Relaxed structures from a DFT study of an adlayer of MoCp on Mo(110)

They can include metastable forms and reference structures, such as a clean host or a free molecule. Learned potentials proposed many of the starting structures, and made any amorphous part.

A slab (C5H5Mo65), relaxed in rev-vdW-DF2 with the first 32 atoms held:
75
Lattice="10.9074 0 0 -3.6358 10.2836 0 0 0 27.5" pbc="T T F"
Mo 0 0 6
Mo 2.727 0 6
Mo 5.454 0 6
Mo 8.181 0 6
Mo -0.909 2.571 6
Mo 1.818 2.571 6
Mo 4.545 2.571 6
Mo 7.272 2.571 6
Mo -1.818 5.142 6
Mo 0.909 5.142 6
Mo 3.636 5.142 6
Mo 6.363 5.142 6
Mo -2.727 7.713 6
Mo 0 7.713 6
Mo 2.727 7.713 6
Mo 5.454 7.713 6
Mo 0.909 1.285 8.226
Mo 3.636 1.285 8.226
Mo 6.363 1.285 8.226
Mo 9.089 1.285 8.226
Mo 0 3.856 8.226
Mo 2.727 3.856 8.226
Mo 5.454 3.856 8.226
Mo 8.181 3.856 8.226
Mo -0.909 6.427 8.226
Mo 1.818 6.427 8.226
Mo 4.545 6.427 8.226
Mo 7.272 6.427 8.226
Mo -1.818 8.998 8.226
Mo 0.909 8.998 8.226
Mo 3.636 8.998 8.226
Mo 6.363 8.998 8.226
Mo -0.899 2.575 10.45
Mo 7.257 2.585 10.45
Mo -1.803 5.156 10.45
Mo 1.787 10.261 10.439
Mo -0.001 0.001 10.455
Mo 1.834 2.561 10.472
Mo 4.545 2.565 10.488
Mo 0.913 5.14 10.451
Mo 3.65 5.135 10.469
Mo 6.374 5.147 10.462
Mo -0.001 7.708 10.467
Mo 2.731 7.704 10.458
Mo 5.455 7.712 10.458
Mo 8.174 7.718 10.473
Mo -0.915 10.273 10.451
Mo 4.537 10.277 10.46
Mo 0.872 1.283 12.588
Mo 6.386 1.25 12.633
Mo 9.135 1.27 12.645
Mo 0.026 3.837 12.62
Mo 2.683 3.912 12.616
Mo 8.195 3.884 12.614
Mo -0.908 6.412 12.582
Mo 1.817 6.435 12.605
Mo 4.55 6.432 12.601
Mo 7.252 6.448 12.615
Mo -1.823 8.998 12.592
Mo 0.919 9.007 12.579
Mo 3.665 8.967 12.616
Mo 6.359 9.012 12.62
Mo 3.65 1.255 12.727
Mo 5.437 3.862 12.788
Mo 7.172 2.586 14.428
C 3.793 3.164 14.539
H 2.922 3.873 14.71
C 3.588 1.771 14.991
H 2.598 1.317 15.098
C 5.083 3.616 15.156
H 5.199 4.651 15.485
C 4.67 1.407 15.821
C 5.552 2.5 15.986
H 4.761 0.449 16.334
H 6.225 2.607 16.848

A slab (C5H5Mo65), relaxed in rev-vdW-DF2 with the first 32 atoms held:
75
Lattice="10.9074 0 0 -3.6358 10.2836 0 0 0 27.5" pbc="T T F"
Mo 0 0 6
Mo 2.727 0 6
Mo 5.454 0 6
Mo 8.181 0 6
Mo -0.909 2.571 6
Mo 1.818 2.571 6
Mo 4.545 2.571 6
Mo 7.272 2.571 6
Mo -1.818 5.142 6
Mo 0.909 5.142 6
Mo 3.636 5.142 6
Mo 6.363 5.142 6
Mo -2.727 7.713 6
Mo 0 7.713 6
Mo 2.727 7.713 6
Mo 5.454 7.713 6
Mo 0.909 1.285 8.226
Mo 3.636 1.285 8.226
Mo 6.363 1.285 8.226
Mo 9.089 1.285 8.226
Mo 0 3.856 8.226
Mo 2.727 3.856 8.226
Mo 5.454 3.856 8.226
Mo 8.181 3.856 8.226
Mo -0.909 6.427 8.226
Mo 1.818 6.427 8.226
Mo 4.545 6.427 8.226
Mo 7.272 6.427 8.226
Mo -1.818 8.998 8.226
Mo 0.909 8.998 8.226
Mo 3.636 8.998 8.226
Mo 6.363 8.998 8.226
Mo 7.257 2.55 10.446
Mo 9.086 5.138 10.446
Mo 0.001 -0.001 10.454
Mo 2.72 0.008 10.466
Mo 5.455 0.001 10.466
Mo 1.811 2.577 10.464
Mo 4.536 2.575 10.466
Mo 9.996 2.564 10.459
Mo 0.915 5.146 10.464
Mo 3.634 5.143 10.454
Mo 6.357 5.137 10.459
Mo -2.725 7.72 10.464
Mo 0.013 7.731 10.452
Mo 2.737 7.709 10.466
Mo 5.461 7.708 10.465
Mo 4.552 10.277 10.466
Mo 0.903 1.3 12.612
Mo 3.645 1.281 12.606
Mo 6.367 1.292 12.584
Mo 9.115 1.252 12.602
Mo 8.159 3.826 12.602
Mo 2.711 3.858 12.613
Mo 5.413 3.869 12.601
Mo 1.876 6.409 12.622
Mo 4.559 6.427 12.612
Mo -0.859 6.498 12.585
Mo -1.855 9.047 12.622
Mo 0.909 8.999 12.583
Mo 3.628 9.005 12.606
Mo 6.369 8.985 12.613
Mo 0.001 3.861 12.689
Mo 7.274 6.432 12.691
Mo -1.791 5.2 14.448
H 6.771 3.949 16.103
H 9.097 2.583 16.182
C 8.981 3.654 16.323
C 7.755 4.376 16.278
C 8.043 5.755 16.488
H 7.316 6.562 16.519
H 0.182 4.341 16.643
C -0.875 4.581 16.562
C -1.452 5.884 16.669
H -0.912 6.809 16.853

A slab (C5H5Mo65), relaxed in rev-vdW-DF2 with the first 32 atoms held:
75
Lattice="10.9074 0 0 -3.6358 10.2836 0 0 0 27.5" pbc="T T F"
Mo 0 0 6
Mo 2.727 0 6
Mo 5.454 0 6
Mo 8.181 0 6
Mo -0.909 2.571 6
Mo 1.818 2.571 6
Mo 4.545 2.571 6
Mo 7.272 2.571 6
Mo -1.818 5.142 6
Mo 0.909 5.142 6
Mo 3.636 5.142 6
Mo 6.363 5.142 6
Mo -2.727 7.713 6
Mo 0 7.713 6
Mo 2.727 7.713 6
Mo 5.454 7.713 6
Mo 0.909 1.285 8.226
Mo 3.636 1.285 8.226
Mo 6.363 1.285 8.226
Mo 9.089 1.285 8.226
Mo 0 3.856 8.226
Mo 2.727 3.856 8.226
Mo 5.454 3.856 8.226
Mo 8.181 3.856 8.226
Mo -0.909 6.427 8.226
Mo 1.818 6.427 8.226
Mo 4.545 6.427 8.226
Mo 7.272 6.427 8.226
Mo -1.818 8.998 8.226
Mo 0.909 8.998 8.226
Mo 3.636 8.998 8.226
Mo 6.363 8.998 8.226
Mo 8.207 0.013 10.434
Mo 0.906 5.113 10.434
Mo 2.717 7.719 10.447
Mo 5.46 0.008 10.464
Mo -0.904 2.567 10.466
Mo 1.83 2.563 10.463
Mo 4.539 2.585 10.452
Mo 7.268 2.574 10.477
Mo 3.631 5.141 10.465
Mo 6.356 5.147 10.469
Mo 9.085 5.143 10.476
Mo -0.005 7.704 10.464
Mo 5.453 7.718 10.465
Mo 8.166 7.713 10.452
Mo -3.624 10.275 10.464
Mo -0.897 10.275 10.472
Mo 0.892 1.297 12.6
Mo 3.626 1.288 12.645
Mo 6.391 1.317 12.572
Mo 9.1 1.276 12.592
Mo 0.012 3.849 12.592
Mo 2.749 3.833 12.62
Mo 5.444 3.884 12.612
Mo 8.184 3.853 12.611
Mo -0.931 6.389 12.572
Mo 1.801 6.396 12.617
Mo 7.242 6.426 12.612
Mo -1.823 9.005 12.646
Mo 3.66 9.024 12.616
Mo 6.392 8.985 12.62
Mo 4.547 6.425 12.684
Mo 0.878 9.02 12.794
Mo 2.563 7.83 14.466
H 3.567 0.978 14.745
C -0.419 9.041 14.692
H -1.543 9.166 14.75
C 0.428 10.245 14.688
C 0.23 8.076 15.578
C 1.558 9.965 15.57
H 5.954 0.411 15.847
H -0.2 7.117 15.864
C 1.347 8.705 16.195
H 1.907 8.315 17.05

A slab (C5H5Mo65), relaxed in rev-vdW-DF2 with the first 32 atoms held:
75
Lattice="10.9074 0 0 -3.6358 10.2836 0 0 0 27.5" pbc="T T F"
Mo 0 0 6
Mo 2.727 0 6
Mo 5.454 0 6
Mo 8.181 0 6
Mo -0.909 2.571 6
Mo 1.818 2.571 6
Mo 4.545 2.571 6
Mo 7.272 2.571 6
Mo -1.818 5.142 6
Mo 0.909 5.142 6
Mo 3.636 5.142 6
Mo 6.363 5.142 6
Mo -2.727 7.713 6
Mo 0 7.713 6
Mo 2.727 7.713 6
Mo 5.454 7.713 6
Mo 0.909 1.285 8.226
Mo 3.636 1.285 8.226
Mo 6.363 1.285 8.226
Mo 9.089 1.285 8.226
Mo 0 3.856 8.226
Mo 2.727 3.856 8.226
Mo 5.454 3.856 8.226
Mo 8.181 3.856 8.226
Mo -0.909 6.427 8.226
Mo 1.818 6.427 8.226
Mo 4.545 6.427 8.226
Mo 7.272 6.427 8.226
Mo -1.818 8.998 8.226
Mo 0.909 8.998 8.226
Mo 3.636 8.998 8.226
Mo 6.363 8.998 8.226
Mo 7.257 2.55 10.446
Mo 9.087 5.137 10.446
Mo 0.001 -0.001 10.454
Mo 2.72 0.008 10.466
Mo 5.455 0.001 10.466
Mo 1.811 2.577 10.465
Mo 4.536 2.575 10.466
Mo 9.996 2.564 10.459
Mo 0.916 5.146 10.464
Mo 3.635 5.143 10.454
Mo 6.357 5.137 10.459
Mo -2.725 7.72 10.464
Mo 0.013 7.731 10.452
Mo 2.737 7.709 10.466
Mo 5.461 7.708 10.464
Mo 4.552 10.277 10.466
Mo 0.904 1.298 12.612
Mo 3.645 1.281 12.606
Mo 6.367 1.291 12.585
Mo 9.115 1.251 12.602
Mo 8.159 3.826 12.602
Mo 2.712 3.857 12.613
Mo 5.414 3.869 12.602
Mo 1.876 6.409 12.621
Mo 4.56 6.426 12.612
Mo -0.859 6.498 12.585
Mo -1.854 9.047 12.622
Mo 0.909 8.999 12.583
Mo 3.628 9.005 12.606
Mo 6.369 8.983 12.613
Mo 0.003 3.86 12.691
Mo 7.275 6.431 12.687
Mo -1.767 5.184 14.447
H 8.653 2.57 16.091
H 6.677 4.403 16.229
C 8.783 3.634 16.271
C 7.739 4.6 16.35
H 0.101 3.843 16.47
C -0.882 4.306 16.461
C 8.329 5.871 16.589
C -1.164 5.694 16.663
H 7.796 6.813 16.686
H -0.43 6.477 16.836

A slab (C5H5Mo65), relaxed in rev-vdW-DF2 with the first 32 atoms held:
75
Lattice="10.9074 0 0 -3.6358 10.2836 0 0 0 27.5" pbc="T T F"
Mo 0 0 6
Mo 2.727 0 6
Mo 5.454 0 6
Mo 8.181 0 6
Mo -0.909 2.571 6
Mo 1.818 2.571 6
Mo 4.545 2.571 6
Mo 7.272 2.571 6
Mo -1.818 5.142 6
Mo 0.909 5.142 6
Mo 3.636 5.142 6
Mo 6.363 5.142 6
Mo -2.727 7.713 6
Mo 0 7.713 6
Mo 2.727 7.713 6
Mo 5.454 7.713 6
Mo 0.909 1.285 8.226
Mo 3.636 1.285 8.226
Mo 6.363 1.285 8.226
Mo 9.089 1.285 8.226
Mo 0 3.856 8.226
Mo 2.727 3.856 8.226
Mo 5.454 3.856 8.226
Mo 8.181 3.856 8.226
Mo -0.909 6.427 8.226
Mo 1.818 6.427 8.226
Mo 4.545 6.427 8.226
Mo 7.272 6.427 8.226
Mo -1.818 8.998 8.226
Mo 0.909 8.998 8.226
Mo 3.636 8.998 8.226
Mo 6.363 8.998 8.226
Mo 9.983 2.55 10.446
Mo 0.906 5.137 10.446
Mo 2.728 -0.001 10.454
Mo 5.447 0.008 10.466
Mo 8.181 0.001 10.466
Mo 1.815 2.564 10.459
Mo 4.537 2.577 10.465
Mo 7.263 2.575 10.466
Mo 3.642 5.146 10.464
Mo 6.361 5.143 10.454
Mo 9.083 5.137 10.459
Mo -2.719 7.708 10.464
Mo 0.002 7.72 10.464
Mo 2.74 7.731 10.452
Mo 5.464 7.709 10.466
Mo -3.629 10.277 10.466
Mo 0.934 1.252 12.601
Mo 3.63 1.299 12.612
Mo 6.371 1.281 12.606
Mo 9.094 1.292 12.584
Mo -0.022 3.826 12.602
Mo 5.438 3.858 12.613
Mo 8.14 3.869 12.601
Mo 4.603 6.409 12.622
Mo 7.286 6.427 12.612
Mo 1.868 6.498 12.585
Mo -1.812 8.984 12.613
Mo 0.872 9.047 12.622
Mo 3.636 8.999 12.583
Mo 6.355 9.005 12.606
Mo 2.729 3.861 12.691
Mo -0.906 6.431 12.689
Mo 0.95 5.192 14.448
H 0.516 2.568 16.099
H -1.526 4.33 16.179
C 0.603 3.637 16.274
C -0.475 4.566 16.321
H 2.815 3.925 16.519
C 1.816 4.353 16.487
C 0.064 5.859 16.563
H -0.504 6.782 16.643
C 1.483 5.731 16.671
H 2.184 6.541 16.856

A slab (C10H10Mo66), relaxed in rev-vdW-DF2 with the first 32 atoms held:
86
Lattice="10.9074 0 0 -3.6358 10.2836 0 0 0 27.5" pbc="T T F"
Mo 0 0 6
Mo 2.727 0 6
Mo 5.454 0 6
Mo 8.181 0 6
Mo -0.909 2.571 6
Mo 1.818 2.571 6
Mo 4.545 2.571 6
Mo 7.272 2.571 6
Mo -1.818 5.142 6
Mo 0.909 5.142 6
Mo 3.636 5.142 6
Mo 6.363 5.142 6
Mo -2.727 7.713 6
Mo 0 7.713 6
Mo 2.727 7.713 6
Mo 5.454 7.713 6
Mo 0.909 1.285 8.226
Mo 3.636 1.285 8.226
Mo 6.363 1.285 8.226
Mo 9.089 1.285 8.226
Mo 0 3.856 8.226
Mo 2.727 3.856 8.226
Mo 5.454 3.856 8.226
Mo 8.181 3.856 8.226
Mo -0.909 6.427 8.226
Mo 1.818 6.427 8.226
Mo 4.545 6.427 8.226
Mo 7.272 6.427 8.226
Mo -1.818 8.998 8.226
Mo 0.909 8.998 8.226
Mo 3.636 8.998 8.226
Mo 6.363 8.998 8.226
Mo -1.809 5.151 10.437
Mo -0.945 10.266 10.439
Mo 7.268 10.277 10.444
Mo -0.891 2.567 10.478
Mo 1.823 2.567 10.481
Mo 4.531 2.583 10.462
Mo 7.274 2.578 10.455
Mo 0.924 5.131 10.467
Mo 3.646 5.146 10.452
Mo 6.387 5.161 10.451
Mo 0.003 7.705 10.463
Mo 2.729 7.706 10.463
Mo 5.451 7.717 10.464
Mo 8.178 7.713 10.47
Mo 1.799 10.273 10.456
Mo 4.551 10.28 10.46
Mo 9.062 1.253 12.636
Mo -0.036 3.917 12.604
Mo 5.428 3.917 12.64
Mo -0.916 6.407 12.594
Mo 1.829 6.424 12.599
Mo 4.527 6.434 12.62
Mo 7.268 6.439 12.592
Mo -1.818 9.012 12.586
Mo 0.92 8.969 12.608
Mo 3.665 8.958 12.628
Mo 6.356 9.015 12.603
Mo 3.681 1.237 12.652
Mo 6.373 1.198 12.655
Mo 0.937 1.277 12.733
Mo 8.151 3.855 12.66
Mo 2.72 3.858 12.781
Mo 4.511 2.543 14.541
C 1.098 3.133 14.493
Mo 7.135 2.522 14.612
H 0.202 3.818 14.67
C 0.932 1.734 14.962
H -0.049 1.263 15.098
C 2.372 3.639 15.131
H 2.43 4.683 15.452
C 2.016 1.428 15.825
C 2.833 2.563 16.024
H 8.083 5.009 16.219
H 9.735 2.872 16.313
H 2.126 0.481 16.355
C 7.791 3.981 16.409
C 8.659 2.854 16.458
C 7.875 1.696 16.726
C 6.462 3.524 16.676
H 8.243 0.676 16.811
H 5.59 4.167 16.779
C 6.516 2.107 16.878
H 3.425 2.72 16.933
H 5.688 1.457 17.155

A slab (C10H10Mo66), relaxed in rev-vdW-DF2 with the first 32 atoms held:
86
Lattice="10.9074 0 0 -3.6358 10.2836 0 0 0 27.5" pbc="T T F"
Mo 0 0 6
Mo 2.727 0 6
Mo 5.454 0 6
Mo 8.181 0 6
Mo -0.909 2.571 6
Mo 1.818 2.571 6
Mo 4.545 2.571 6
Mo 7.272 2.571 6
Mo -1.818 5.142 6
Mo 0.909 5.142 6
Mo 3.636 5.142 6
Mo 6.363 5.142 6
Mo -2.727 7.713 6
Mo 0 7.713 6
Mo 2.727 7.713 6
Mo 5.454 7.713 6
Mo 0.909 1.285 8.226
Mo 3.636 1.285 8.226
Mo 6.363 1.285 8.226
Mo 9.089 1.285 8.226
Mo 0 3.856 8.226
Mo 2.727 3.856 8.226
Mo 5.454 3.856 8.226
Mo 8.181 3.856 8.226
Mo -0.909 6.427 8.226
Mo 1.818 6.427 8.226
Mo 4.545 6.427 8.226
Mo 7.272 6.427 8.226
Mo -1.818 8.998 8.226
Mo 0.909 8.998 8.226
Mo 3.636 8.998 8.226
Mo 6.363 8.998 8.226
Mo 2.731 0.005 10.445
Mo 0.004 7.753 10.44
Mo 4.538 10.271 10.436
Mo 5.452 0.003 10.469
Mo 7.261 2.542 10.45
Mo 1.823 2.566 10.46
Mo 4.539 2.572 10.464
Mo 9.992 2.566 10.455
Mo 3.642 5.141 10.463
Mo 6.361 5.13 10.452
Mo 0.912 5.163 10.456
Mo 9.074 5.15 10.462
Mo -2.721 7.709 10.481
Mo 2.734 7.712 10.463
Mo 5.468 7.702 10.467
Mo -3.627 10.268 10.477
Mo 0.928 1.323 12.637
Mo 3.616 1.286 12.603
Mo 6.35 1.284 12.59
Mo 2.772 3.841 12.63
Mo 5.44 3.871 12.62
Mo 8.115 3.86 12.639
Mo 1.847 6.426 12.608
Mo 4.55 6.417 12.599
Mo 0.895 8.993 12.586
Mo 3.651 9.01 12.594
Mo 6.292 9.011 12.602
Mo 9.08 1.314 12.659
Mo 0.084 3.875 12.657
Mo -0.85 6.401 12.653
Mo -1.802 8.975 12.735
Mo 7.266 6.433 12.781
Mo -1.804 5.183 14.541
C 7.405 8.201 14.492
Mo -0.916 2.715 14.615
H 6.459 8.815 14.666
C -2.241 8.827 14.963
C 7.355 6.831 15.13
H -2.129 9.91 15.104
H 6.391 6.427 15.45
C -1.59 7.908 15.827
C -2.385 6.757 16.024
H 7.899 0.977 16.125
H 10.458 0.118 16.291
C 10.115 1.138 16.441
C 8.767 1.589 16.352
H -0.662 8.12 16.358
C 8.753 2.989 16.64
H 7.856 3.601 16.721
C 0.033 2.254 16.755
H 1.114 2.239 16.877
C -0.807 3.401 16.895
H 8.571 6.146 16.932
H -0.475 4.392 17.2

A slab (C10H10Mo66), relaxed in rev-vdW-DF2 with the first 32 atoms held:
86
Lattice="10.9074 0 0 -3.6358 10.2836 0 0 0 27.5" pbc="T T F"
Mo 0 0 6
Mo 2.727 0 6
Mo 5.454 0 6
Mo 8.181 0 6
Mo -0.909 2.571 6
Mo 1.818 2.571 6
Mo 4.545 2.571 6
Mo 7.272 2.571 6
Mo -1.818 5.142 6
Mo 0.909 5.142 6
Mo 3.636 5.142 6
Mo 6.363 5.142 6
Mo -2.727 7.713 6
Mo 0 7.713 6
Mo 2.727 7.713 6
Mo 5.454 7.713 6
Mo 0.909 1.285 8.226
Mo 3.636 1.285 8.226
Mo 6.363 1.285 8.226
Mo 9.089 1.285 8.226
Mo 0 3.856 8.226
Mo 2.727 3.856 8.226
Mo 5.454 3.856 8.226
Mo 8.181 3.856 8.226
Mo -0.909 6.427 8.226
Mo 1.818 6.427 8.226
Mo 4.545 6.427 8.226
Mo 7.272 6.427 8.226
Mo -1.818 8.998 8.226
Mo 0.909 8.998 8.226
Mo 3.636 8.998 8.226
Mo 6.363 8.998 8.226
Mo 0.918 5.151 10.438
Mo -0.912 10.277 10.444
Mo 1.782 10.266 10.439
Mo -0.907 2.578 10.454
Mo 1.835 2.567 10.478
Mo 4.55 2.567 10.481
Mo 7.258 2.583 10.462
Mo 3.651 5.131 10.467
Mo 6.373 5.146 10.452
Mo -1.794 5.161 10.451
Mo -0.003 7.713 10.47
Mo 2.73 7.705 10.463
Mo 5.456 7.706 10.463
Mo 8.178 7.717 10.464
Mo -3.629 10.28 10.459
Mo 4.525 10.273 10.456
Mo 0.882 1.253 12.635
Mo 2.691 3.917 12.605
Mo 8.155 3.917 12.64
Mo -0.913 6.439 12.592
Mo 1.811 6.407 12.595
Mo 4.556 6.425 12.599
Mo 7.253 6.434 12.621
Mo -1.825 9.015 12.603
Mo 0.909 9.012 12.586
Mo 3.647 8.969 12.608
Mo 6.391 8.958 12.628
Mo 6.408 1.237 12.653
Mo 9.1 1.198 12.654
Mo 3.664 1.277 12.733
Mo -0.029 3.855 12.66
Mo 5.446 3.858 12.781
Mo 7.238 2.543 14.541
C 3.825 3.132 14.494
Mo 9.862 2.522 14.611
H 2.929 3.815 14.672
C 3.662 1.732 14.961
H 2.681 1.259 15.097
C 5.099 3.638 15.132
H 5.157 4.682 15.452
C 4.745 1.427 15.825
C 5.561 2.563 16.024
H 1.549 2.84 16.324
H -0.095 4.984 16.253
H 4.857 0.48 16.355
C -0.392 3.954 16.429
C 0.472 2.823 16.466
C -0.316 1.664 16.716
C 9.185 3.498 16.686
H 0.048 0.642 16.789
H 8.314 4.143 16.796
C 9.233 2.079 16.869
H 6.152 2.721 16.934
H 8.402 1.428 17.136

A slab (C10H10Mo66), relaxed in rev-vdW-DF2 with the first 32 atoms held:
86
Lattice="10.9074 0 0 -3.6358 10.2836 0 0 0 27.5" pbc="T T F"
Mo 0 0 6
Mo 2.727 0 6
Mo 5.454 0 6
Mo 8.181 0 6
Mo -0.909 2.571 6
Mo 1.818 2.571 6
Mo 4.545 2.571 6
Mo 7.272 2.571 6
Mo -1.818 5.142 6
Mo 0.909 5.142 6
Mo 3.636 5.142 6
Mo 6.363 5.142 6
Mo -2.727 7.713 6
Mo 0 7.713 6
Mo 2.727 7.713 6
Mo 5.454 7.713 6
Mo 0.909 1.285 8.226
Mo 3.636 1.285 8.226
Mo 6.363 1.285 8.226
Mo 9.089 1.285 8.226
Mo 0 3.856 8.226
Mo 2.727 3.856 8.226
Mo 5.454 3.856 8.226
Mo 8.181 3.856 8.226
Mo -0.909 6.427 8.226
Mo 1.818 6.427 8.226
Mo 4.545 6.427 8.226
Mo 7.272 6.427 8.226
Mo -1.818 8.998 8.226
Mo 0.909 8.998 8.226
Mo 3.636 8.998 8.226
Mo 6.363 8.998 8.226
Mo 2.732 0.005 10.445
Mo 0.005 7.753 10.439
Mo 4.539 10.272 10.437
Mo 5.452 0.003 10.469
Mo 7.261 2.542 10.451
Mo 1.824 2.566 10.46
Mo 4.54 2.572 10.464
Mo 9.993 2.566 10.455
Mo 3.643 5.142 10.463
Mo 6.362 5.131 10.452
Mo 0.912 5.163 10.456
Mo 9.074 5.15 10.462
Mo -2.721 7.709 10.481
Mo 2.735 7.712 10.463
Mo 5.469 7.702 10.467
Mo -3.627 10.268 10.478
Mo 0.93 1.323 12.636
Mo 3.617 1.286 12.603
Mo 6.351 1.285 12.591
Mo 2.773 3.842 12.629
Mo 5.441 3.871 12.62
Mo 8.116 3.86 12.64
Mo 1.848 6.426 12.608
Mo 4.551 6.418 12.599
Mo 0.896 8.994 12.586
Mo 3.652 9.011 12.594
Mo 6.292 9.011 12.603
Mo 9.081 1.315 12.659
Mo 0.085 3.875 12.656
Mo -0.848 6.402 12.652
Mo -1.801 8.976 12.734
Mo 7.267 6.433 12.782
Mo -1.802 5.184 14.54
C 7.406 8.202 14.493
Mo -0.911 2.715 14.613
H 6.459 8.814 14.668
C -2.241 8.832 14.962
C 7.36 6.833 15.132
H -2.131 9.915 15.101
H 6.397 6.427 15.455
C -1.585 7.914 15.824
C -2.377 6.761 16.022
H 7.915 1.026 16.19
H 10.46 0.121 16.298
C 10.141 1.149 16.448
C 8.801 1.623 16.391
H -0.656 8.129 16.353
C 0.088 2.251 16.731
C 8.819 3.025 16.669
H 1.171 2.218 16.825
H 7.935 3.653 16.773
C -0.728 3.414 16.885
H 8.584 6.151 16.931
H -0.37 4.402 17.171

A slab (C15H15Mo67), relaxed in rev-vdW-DF2 with the first 32 atoms held:
97
Lattice="10.9074 0 0 -3.6358 10.2836 0 0 0 27.5" pbc="T T F"
Mo 0 0 6
Mo 2.727 0 6
Mo 5.454 0 6
Mo 8.181 0 6
Mo -0.909 2.571 6
Mo 1.818 2.571 6
Mo 4.545 2.571 6
Mo 7.272 2.571 6
Mo -1.818 5.142 6
Mo 0.909 5.142 6
Mo 3.636 5.142 6
Mo 6.363 5.142 6
Mo -2.727 7.713 6
Mo 0 7.713 6
Mo 2.727 7.713 6
Mo 5.454 7.713 6
Mo 0.909 1.285 8.226
Mo 3.636 1.285 8.226
Mo 6.363 1.285 8.226
Mo 9.089 1.285 8.226
Mo 0 3.856 8.226
Mo 2.727 3.856 8.226
Mo 5.454 3.856 8.226
Mo 8.181 3.856 8.226
Mo -0.909 6.427 8.226
Mo 1.818 6.427 8.226
Mo 4.545 6.427 8.226
Mo 7.272 6.427 8.226
Mo -1.818 8.998 8.226
Mo 0.909 8.998 8.226
Mo 3.636 8.998 8.226
Mo 6.363 8.998 8.226
Mo -0.908 2.572 10.444
Mo 7.246 2.567 10.445
Mo 6.369 5.138 10.448
Mo -1.823 5.168 10.445
Mo 0.91 5.159 10.446
Mo -0.899 10.277 10.441
Mo 4.53 10.278 10.447
Mo 1.842 2.556 10.474
Mo 4.548 2.562 10.482
Mo 3.656 5.135 10.467
Mo -2.717 7.714 10.483
Mo 0.005 7.746 10.453
Mo 2.732 7.71 10.462
Mo 5.467 7.697 10.467
Mo -3.613 10.267 10.475
Mo 1.789 10.269 10.453
Mo 0.883 1.304 12.61
Mo 2.691 3.916 12.606
Mo 8.149 3.881 12.589
Mo 1.836 6.413 12.613
Mo 4.547 6.426 12.599
Mo 0.912 8.998 12.585
Mo 3.657 8.988 12.613
Mo 6.295 9.015 12.607
Mo 6.421 1.246 12.652
Mo 3.676 1.276 12.714
Mo 9.115 1.256 12.678
Mo 0.038 3.846 12.674
Mo -0.851 6.389 12.651
Mo -1.794 8.966 12.714
Mo 5.441 3.869 12.773
Mo 7.257 6.437 12.773
C 3.816 3.13 14.493
C 7.408 8.218 14.492
Mo 7.227 2.613 14.56
Mo 9.038 5.173 14.563
Mo 9.877 2.667 14.743
H 2.919 3.81 14.676
H 6.468 8.837 14.678
C 3.639 1.734 14.956
C -2.245 8.853 14.957
H 2.655 1.273 15.072
C 5.093 3.63 15.136
C 7.367 6.847 15.136
H -2.137 9.936 15.063
H 5.125 4.662 15.497
H 6.405 6.472 15.497
C 4.721 1.403 15.802
C -1.57 7.947 15.802
C 5.557 2.531 16.006
C -2.351 6.779 16.006
H 4.834 0.448 16.317
H -0.633 8.163 16.318
H 1.569 2.621 16.42
H 0.053 0.37 16.509
C -0.3 1.391 16.626
C 0.496 2.573 16.579
C -0.358 3.693 16.811
C 9.258 1.774 16.886
H 6.139 2.674 16.926
H -0.032 4.729 16.894
H 8.61 6.193 16.933
H 8.422 1.092 17.027
C 9.223 3.198 17.016
H 8.357 3.79 17.308

A slab (C15H15Mo67), relaxed in rev-vdW-DF2 with the first 32 atoms held:
97
Lattice="10.9074 0 0 -3.6358 10.2836 0 0 0 27.5" pbc="T T F"
Mo 0 0 6
Mo 2.727 0 6
Mo 5.454 0 6
Mo 8.181 0 6
Mo -0.909 2.571 6
Mo 1.818 2.571 6
Mo 4.545 2.571 6
Mo 7.272 2.571 6
Mo -1.818 5.142 6
Mo 0.909 5.142 6
Mo 3.636 5.142 6
Mo 6.363 5.142 6
Mo -2.727 7.713 6
Mo 0 7.713 6
Mo 2.727 7.713 6
Mo 5.454 7.713 6
Mo 0.909 1.285 8.226
Mo 3.636 1.285 8.226
Mo 6.363 1.285 8.226
Mo 9.089 1.285 8.226
Mo 0 3.856 8.226
Mo 2.727 3.856 8.226
Mo 5.454 3.856 8.226
Mo 8.181 3.856 8.226
Mo -0.909 6.427 8.226
Mo 1.818 6.427 8.226
Mo 4.545 6.427 8.226
Mo 7.272 6.427 8.226
Mo -1.818 8.998 8.226
Mo 0.909 8.998 8.226
Mo 3.636 8.998 8.226
Mo 6.363 8.998 8.226
Mo -0.909 2.571 10.444
Mo 7.245 2.567 10.445
Mo 6.369 5.138 10.448
Mo -1.823 5.168 10.444
Mo 0.91 5.158 10.447
Mo -0.899 10.276 10.442
Mo 4.529 10.278 10.446
Mo 1.841 2.555 10.475
Mo 4.547 2.562 10.482
Mo 3.655 5.135 10.467
Mo -2.717 7.714 10.483
Mo 0.005 7.746 10.453
Mo 2.732 7.709 10.462
Mo 5.467 7.697 10.467
Mo -3.613 10.267 10.474
Mo 1.789 10.269 10.453
Mo 0.883 1.305 12.61
Mo 2.69 3.915 12.607
Mo 8.148 3.881 12.589
Mo 1.835 6.412 12.613
Mo 4.547 6.426 12.599
Mo 0.911 8.997 12.585
Mo 3.656 8.988 12.613
Mo 6.293 9.014 12.605
Mo 6.42 1.246 12.653
Mo 3.676 1.276 12.713
Mo 9.113 1.256 12.676
Mo 0.038 3.845 12.676
Mo -0.851 6.39 12.651
Mo -1.794 8.967 12.715
Mo 5.44 3.868 12.772
Mo 7.256 6.438 12.774
C 3.814 3.126 14.492
C 7.404 8.217 14.494
Mo 7.228 2.615 14.563
Mo 9.037 5.175 14.56
Mo 9.87 2.66 14.743
H 2.912 3.799 14.678
H 6.459 8.829 14.676
C 3.648 1.73 14.958
C -2.252 8.861 14.955
H 2.668 1.255 15.062
C 5.089 3.633 15.134
C 7.371 6.847 15.138
H -2.158 9.944 15.072
H 5.117 4.667 15.489
H 6.413 6.468 15.505
C 4.728 1.408 15.807
C -1.568 7.957 15.796
C 5.557 2.542 16.01
C -2.34 6.784 16.001
H 4.845 0.455 16.325
H -0.631 8.178 16.309
H 10.772 0.249 16.457
H 1.516 2.405 16.476
C -0.43 1.285 16.599
C 0.437 2.417 16.609
C 9.148 1.744 16.84
H 6.13 2.695 16.934
C -0.351 3.579 16.859
H 8.633 6.195 16.925
H 8.271 1.108 16.951
C 9.198 3.163 17.017
H 0.033 4.592 16.971
H 8.364 3.8 17.307
